Relaxed structures: Cmcm SnSe(010) on P63/mmc MoTe2(0001)

3 cells of SnSe(010) on 5 of MoTe2(0001), with [101] along [1-100]; the film is strained by +2.4% and −1.5% in the plane and +0.0% along its normal. The learned potential PET-MAD placed the film on the substrate, for up to three pairs of terminations. DFT then relaxed up to 6 Å on each side of the interface, with the rest of the substrate held and the rest of the film rigid, and the same atoms of each slab alone.

The interface (20 Mo, 24 Se, 24 Sn and 40 Te atoms), relaxed in r2SCAN+rVV10:
108
Lattice="0 6.1415 0 -8.8645 -3.0708 0 0 0 64" pbc="T T F"
Te -7.097 -2.047 7.603
Te -5.324 1.024 7.603
Te -1.778 1.024 7.603
Te -3.551 4.094 7.603
Te -0.005 4.094 7.603
Mo -5.326 -1.023 9.393
Mo -7.099 2.048 9.393
Mo -3.553 2.048 9.393
Mo -0.007 2.048 9.393
Mo -1.78 5.119 9.393
Te -7.098 -2.047 11.186
Te -5.325 1.024 11.186
Te -1.779 1.024 11.186
Te -3.552 4.094 11.186
Te -0.006 4.094 11.186
Te -5.319 -1.024 14.664
Te -7.092 2.047 14.664
Te -3.546 2.047 14.664
Te 0 2.047 14.664
Te -1.773 5.118 14.664
Mo -7.092 -2.047 16.46
Mo -5.319 1.024 16.46
Mo -1.773 1.024 16.46
Mo -3.546 4.094 16.46
Mo 0 4.094 16.46
Te -5.319 -1.024 18.255
Te -7.092 2.047 18.255
Te -3.546 2.047 18.255
Te 0 2.047 18.255
Te -1.773 5.118 18.255
Te -7.092 -2.047 21.784
Te -5.319 1.024 21.784
Te -1.773 1.024 21.784
Te -3.546 4.094 21.784
Te 0 4.094 21.784
Mo -5.319 -1.024 23.579
Mo -7.092 2.047 23.579
Mo -3.546 2.047 23.579
Mo 0 2.047 23.579
Mo -1.773 5.118 23.579
Te -7.092 -2.047 25.375
Te -5.319 1.024 25.375
Te -1.773 1.024 25.375
Te -3.546 4.094 25.375
Te 0 4.094 25.375
Te -5.318 -1.007 28.867
Te -7.092 2.071 28.864
Te -3.546 2.066 28.868
Te 0 2.068 28.869
Te -1.772 5.142 28.862
Mo -7.091 -2.026 30.664
Mo -5.326 1.04 30.657
Mo -1.774 1.044 30.663
Mo -3.538 4.117 30.658
Mo -0.001 4.122 30.655
Te -5.31 -1.007 32.45
Te -3.556 2.067 32.445
Te -0.002 2.08 32.448
Te -7.097 2.066 32.453
Te -1.765 5.14 32.458
Sn -5.863 0.627 35.749
Sn -8.805 -2.649 35.752
Sn -2.883 3.449 35.758
Se -2.778 0.622 35.989
Se -8.717 0.687 35.995
Se -5.736 3.446 35.983
Se -8.709 -2.363 38.459
Se -5.731 0.369 38.45
Se -2.784 3.692 38.465
Sn -8.828 0.441 38.714
Sn -2.907 0.367 38.705
Sn -5.878 3.683 38.696
Sn -7.192 -0.92 41.656
Sn -4.237 2.15 41.656
Sn -1.282 5.221 41.656
Se -4.237 -0.92 41.902
Se -7.192 2.15 41.902
Se -1.282 2.15 41.902
Se -7.192 -0.92 44.362
Se -4.237 2.15 44.362
Se -1.282 5.221 44.362
Sn -4.237 -0.92 44.608
Sn -7.192 2.15 44.608
Sn -1.282 2.15 44.608
Sn -8.669 -2.456 47.526
Sn -5.714 0.615 47.526
Sn -2.76 3.686 47.526
Se -8.669 0.615 47.772
Se -2.76 0.615 47.772
Se -5.714 3.686 47.772
Se -8.669 -2.456 50.233
Se -5.714 0.615 50.233
Se -2.76 3.686 50.233
Sn -8.669 0.615 50.479
Sn -2.76 0.615 50.479
Sn -5.714 3.686 50.479
Sn -7.554 -1.149 53.423
Sn -4.599 1.922 53.423
Sn -1.644 4.993 53.423
Se -4.477 -0.884 53.684
Se -7.432 2.187 53.684
Se -1.522 2.187 53.684
Se -7.421 -0.878 56.127
Se -4.466 2.193 56.127
Se -1.511 5.264 56.127
Sn -4.544 -1.143 56.389
Sn -7.499 1.928 56.389
Sn -1.589 1.928 56.389

The strained slab of Cmcm SnSe(010) alone (24 Se and 24 Sn atoms), relaxed in r2SCAN+rVV10:
48
Lattice="0 6.1415 0 -8.8645 -3.0708 0 0 0 34.56" pbc="T T F"
Sn -8.825 -2.545 6.967
Sn -5.884 0.636 6.969
Sn -2.9 3.474 6.982
Se -2.77 0.666 7.235
Se -8.706 0.798 7.245
Se -5.719 3.426 7.234
Se -8.704 -2.29 9.661
Se -5.721 0.373 9.656
Se -2.772 3.727 9.677
Sn -2.919 0.393 9.938
Sn -8.837 0.511 9.947
Sn -5.894 3.7 9.93
Sn -7.097 -0.892 12.885
Sn -4.142 2.179 12.885
Sn -1.187 5.25 12.885
Se -4.142 -0.892 13.131
Se -7.097 2.179 13.131
Se -1.187 2.179 13.131
Se -7.097 -0.892 15.591
Se -4.142 2.179 15.591
Se -1.187 5.25 15.591
Sn -4.142 -0.892 15.838
Sn -7.097 2.179 15.838
Sn -1.187 2.179 15.838
Sn -8.574 -2.427 18.755
Sn -5.619 0.643 18.755
Sn -2.664 3.714 18.755
Se -8.574 0.643 19.001
Se -2.664 0.643 19.001
Se -5.619 3.714 19.001
Se -8.574 -2.427 21.462
Se -5.619 0.643 21.462
Se -2.664 3.714 21.462
Sn -8.574 0.643 21.708
Sn -2.664 0.643 21.708
Sn -5.619 3.714 21.708
Sn -7.459 -1.12 24.652
Sn -4.504 1.95 24.652
Sn -1.549 5.021 24.652
Se -4.382 -0.856 24.913
Se -7.337 2.215 24.913
Se -1.427 2.215 24.913
Se -7.326 -0.85 27.356
Se -4.371 2.221 27.356
Se -1.416 5.292 27.356
Sn -4.449 -1.114 27.618
Sn -7.404 1.956 27.618
Sn -1.494 1.956 27.618
